Relaxed structures: Fm-3m Pt(100) on Pa-3 MgTe2(100)

13 cells of Pt(100) on 2 of MgTe2(100), with [05-1] along [011]; the film is strained by −0.7% and −0.7% in the plane and +1.3% along its normal. The learned potential PET-MAD placed the film on the substrate, for up to three pairs of terminations. DFT then relaxed up to 6 Å on each side of the interface, with the rest of the substrate held and the rest of the film rigid, and the same atoms of each slab alone.

The interface (Mg28Pt78Te56), relaxed in r2SCAN+rVV10:
162
Lattice="7.0431 7.0431 0 -7.0431 7.0431 0 0 0 48" pbc="T T F"
Te -0.823 2.591 6.703
Te -2.69 6.107 6.707
Te 4.353 6.107 6.707
Te -0.823 9.634 6.703
Mg -3.384 3.488 7.779
Mg -0.136 7.017 7.783
Mg 6.907 7.017 7.783
Mg -3.384 10.531 7.779
Te 0.804 4.244 8.233
Te -4.318 7.76 8.234
Te 2.725 7.76 8.234
Te 0.804 11.287 8.233
Te -0.826 0.832 10.371
Te -2.698 4.352 10.367
Te 4.345 4.352 10.367
Te -0.826 7.875 10.371
Mg 0.043 3.551 11.052
Mg -3.567 7.072 11.054
Mg 3.476 7.072 11.054
Mg 0.043 10.594 11.052
Te 2.724 2.724 11.892
Te -6.246 6.246 11.892
Te 0.797 6.246 11.892
Te 2.724 9.767 11.892
Te -0.798 2.724 13.819
Te -2.724 6.246 13.819
Te 4.319 6.246 13.819
Te -0.797 9.767 13.819
Mg 0 0 14.616
Mg -3.521 3.522 14.616
Mg 3.522 3.522 14.616
Mg 0 7.043 14.616
Te 0.797 4.319 15.414
Te -4.319 7.841 15.414
Te 2.724 7.841 15.414
Te 0.797 11.362 15.414
Te -0.797 0.798 17.34
Te -2.724 4.319 17.34
Te 4.319 4.319 17.34
Te -0.797 7.841 17.34
Mg 0 3.522 18.138
Mg -3.521 7.043 18.138
Mg 3.521 7.043 18.138
Mg 0 10.565 18.138
Te 2.724 2.724 18.936
Te -6.246 6.246 18.936
Te 0.797 6.246 18.936
Te 2.724 9.767 18.936
Te -0.798 2.724 20.862
Te -2.724 6.246 20.862
Te 4.319 6.246 20.862
Te -0.797 9.767 20.862
Mg 0 0 21.66
Mg -3.521 3.522 21.66
Mg 3.522 3.522 21.66
Mg 0 7.043 21.66
Te 0.797 4.319 22.457
Te -4.319 7.841 22.457
Te 2.724 7.841 22.457
Te 0.797 11.362 22.457
Te -0.797 0.798 24.383
Te -2.724 4.319 24.383
Te 4.319 4.319 24.383
Te -0.797 7.841 24.383
Mg 0.079 3.523 25.052
Mg 3.461 7.067 25.111
Mg -3.537 7.055 25.156
Mg 0.006 10.572 25.244
Te 0.787 6.233 25.986
Te -6.279 6.302 26.046
Te -4.308 9.772 25.988
Te 2.73 9.79 26.05
Te -0.895 3.035 27.708
Te 4.672 6.62 27.719
Te -2.997 6.031 27.866
Te -0.68 9.619 28.027
Te 1.149 4.18 29.283
Mg -0.832 6.997 29.309
Mg -2.414 11.424 29.333
Mg -3.127 3.52 29.45
Te 2.428 7.352 29.358
Mg -0.409 1.002 29.454
Te -3.979 8.258 29.521
Te 0.661 12.153 29.681
Pt 0.445 5.524 31.332
Pt 3.252 5.873 31.332
Pt -5.447 7.044 31.309
Pt 1.019 2.67 31.371
Pt 5.899 6.46 31.392
Pt 2.785 8.778 31.398
Pt -3.304 10.228 31.439
Pt -0.628 10.753 31.424
Pt -1.622 2.18 31.489
Pt -2.14 4.873 31.538
Pt -2.551 7.532 31.491
Pt 0.063 8.182 31.511
Pt 2.269 11.361 31.474
Pt 0.012 1.092 33.422
Pt 2.141 4.332 33.409
Pt 4.834 4.873 33.421
Pt 1.66 7.03 33.419
Pt 4.351 7.552 33.411
Pt -4.355 8.655 33.439
Pt 0.544 12.488 33.426
Pt -0.516 3.796 33.472
Pt -3.795 5.984 33.474
Pt -1.049 6.515 33.48
Pt -1.619 9.249 33.479
Pt 1.097 9.768 33.478
Pt 3.781 10.289 33.476
Pt -1.621 2.16 35.427
Pt 1.086 2.717 35.427
Pt -2.161 4.888 35.433
Pt 0.563 5.425 35.43
Pt 3.253 5.962 35.407
Pt 5.963 6.508 35.411
Pt -5.423 7.058 35.42
Pt -2.709 7.599 35.436
Pt 0.015 8.142 35.431
Pt 2.724 8.664 35.419
Pt -3.256 10.303 35.425
Pt -0.544 10.865 35.428
Pt 2.16 11.389 35.434
Pt 0.005 1.092 37.394
Pt -3.245 3.259 37.394
Pt -0.536 3.801 37.394
Pt 2.173 4.343 37.394
Pt 4.881 4.885 37.394
Pt -3.787 5.968 37.394
Pt -1.078 6.51 37.394
Pt 1.631 7.052 37.394
Pt 4.34 7.594 37.394
Pt -4.329 8.677 37.394
Pt -1.62 9.219 37.394
Pt 1.089 9.761 37.394
Pt 0.547 12.47 37.394
Pt -1.62 2.175 39.377
Pt 1.089 2.717 39.377
Pt -2.162 4.884 39.377
Pt 0.547 5.426 39.377
Pt 3.256 5.968 39.377
Pt 5.965 6.509 39.377
Pt -5.412 7.051 39.377
Pt -2.703 7.593 39.377
Pt 0.005 8.135 39.377
Pt 2.714 8.677 39.377
Pt -3.245 10.302 39.377
Pt -0.536 10.844 39.377
Pt 2.173 11.385 39.377
Pt 0.005 1.094 41.312
Pt -3.246 3.261 41.312
Pt -0.537 3.803 41.312
Pt 2.172 4.345 41.312
Pt 4.881 4.886 41.312
Pt -3.787 5.97 41.312
Pt -1.079 6.512 41.312
Pt 1.63 7.053 41.312
Pt 4.339 7.595 41.312
Pt -4.329 8.679 41.312
Pt -1.62 9.221 41.312
Pt 1.089 9.762 41.312
Pt 0.547 12.471 41.312

The strained slab of Fm-3m Pt(100) alone (Pt78), relaxed in r2SCAN+rVV10:
78
Lattice="7.0431 7.0431 0 -7.0431 7.0431 0 0 0 23.04" pbc="T T F"
Pt -1.619 2.188 6.628
Pt 1.09 2.73 6.628
Pt -2.161 4.896 6.628
Pt 0.548 5.438 6.628
Pt 3.257 5.98 6.628
Pt 5.966 6.522 6.628
Pt -5.412 7.064 6.628
Pt -2.703 7.606 6.628
Pt 0.006 8.147 6.628
Pt 2.715 8.689 6.628
Pt -3.245 10.315 6.628
Pt -0.536 10.856 6.628
Pt 2.173 11.398 6.628
Pt 0.006 1.103 8.559
Pt -3.245 3.27 8.559
Pt -0.536 3.812 8.559
Pt 2.173 4.354 8.559
Pt 4.882 4.896 8.559
Pt -3.786 5.979 8.559
Pt -1.077 6.521 8.559
Pt 1.631 7.063 8.559
Pt 4.34 7.605 8.559
Pt -4.328 8.688 8.559
Pt -1.619 9.23 8.559
Pt 1.09 9.772 8.559
Pt 0.548 12.481 8.559
Pt -1.619 2.186 10.529
Pt 1.09 2.727 10.529
Pt -2.161 4.894 10.529
Pt 0.548 5.436 10.529
Pt 3.257 5.978 10.529
Pt 5.966 6.52 10.529
Pt -5.411 7.061 10.529
Pt -2.703 7.603 10.529
Pt 0.006 8.145 10.529
Pt 2.715 8.687 10.529
Pt -3.244 10.312 10.529
Pt -0.536 10.854 10.529
Pt 2.173 11.396 10.529
Pt 0.007 1.101 12.509
Pt -3.244 3.268 12.509
Pt -0.535 3.81 12.509
Pt 2.174 4.352 12.509
Pt 4.883 4.893 12.509
Pt -3.786 5.977 12.509
Pt -1.077 6.519 12.509
Pt 1.632 7.06 12.509
Pt 4.341 7.602 12.509
Pt -4.327 8.686 12.509
Pt -1.619 9.228 12.509
Pt 1.09 9.769 12.509
Pt 0.548 12.478 12.509
Pt -1.618 2.184 14.492
Pt 1.09 2.726 14.492
Pt -2.16 4.893 14.492
Pt 0.549 5.434 14.492
Pt 3.257 5.976 14.492
Pt 5.966 6.518 14.492
Pt -5.411 7.06 14.492
Pt -2.702 7.602 14.492
Pt 0.007 8.143 14.492
Pt 2.716 8.685 14.492
Pt -3.244 10.31 14.492
Pt -0.535 10.852 14.492
Pt 2.174 11.394 14.492
Pt 0.006 1.103 16.426
Pt -3.244 3.27 16.426
Pt -0.535 3.812 16.426
Pt 2.173 4.353 16.426
Pt 4.882 4.895 16.426
Pt -3.786 5.979 16.426
Pt -1.077 6.52 16.426
Pt 1.632 7.062 16.426
Pt 4.341 7.604 16.426
Pt -4.328 8.688 16.426
Pt -1.619 9.229 16.426
Pt 1.09 9.771 16.426
Pt 0.548 12.48 16.426
